Computed properties of K2TiFCl4 (P4/mmm)

K2TiFCl4 was built from K2VFCl4 (P4/mmm; itself a constructed crystal) by replacing V by Ti.

How was it computed?
The geometry is from r2SCAN (VASP, 520 eV cutoff) under symmetry constraints. Single-point runs followed with the hybrid HSE06 (VASP). Values from PBEsol (GPAW) follow a separate relaxation.

Computing times, on virtual CPUs of a shared Intel Xeon server
Method | k-points | One run
r2SCAN (VASP) | 6×6×11 | not given
PBEsol (GPAW) | 6×6×11 | 4.2 min on 6 CPUs
OFR2 (VASP) | 6×6×11 | not given
HSE06 (VASP) | 3×3×6 | not given
One run is the wall time to compute the 8-atom cell from scratch, at fixed geometry with those k-points, plus any analysis of its bands, orbitals and charges, which differs between methods.

Bulk K2TiFCl4 was computed with parallel spins. At its relaxed geometry under PBEsol, one antiparallel start ends about 50 meV per magnetic atom higher, and no other order was tried.

Where are the atoms?
data_K2TiFCl4
_symmetry_space_group_name_H-M 'P4/mmm'
_symmetry_Int_Tables_number 123
_cell_length_a 7.282
_cell_length_b 7.282
_cell_length_c 3.958
_cell_angle_alpha 90
_cell_angle_beta 90
_cell_angle_gamma 90
loop_
_atom_site_label
_atom_site_fract_x
_atom_site_fract_y
_atom_site_fract_z
F1 0 0 0.5
Cl1 0.2355 0.2355 0
K1 0 0.5 0.5
Ti1 0 0 0

What does the calculation predict?
Property | Method and value
Band gap (eV) | r2SCAN gives 0.58, HSE06 gives 2.69, PBEsol gives 0.00
Formation energy (eV/atom) | r2SCAN gives −2.415, PBEsol gives −2.153
Spin moment per atom (μB) | r2SCAN gives 0.12, HSE06 gives 0.12, PBEsol gives 0.12
Volume per atom (Å³) | r2SCAN gives 26.23, PBEsol gives 25.26

In r2SCAN the valence edge is mainly Ti d; the conduction edge is mainly Ti d. The Bethe-Salpeter method HSE06+BSE in the program VASP has no result, as its attraction between an electron and a hole came out nearly as large as the gap, or larger. PBEsol+DMFT in the program w2dynamics has no result, as its self-consistent loop didn't settle.

What is known of its stability?
At 0 K, the machine-learned potential SevenNet-0 finds no imaginary vibration in a supercell of 16 atoms.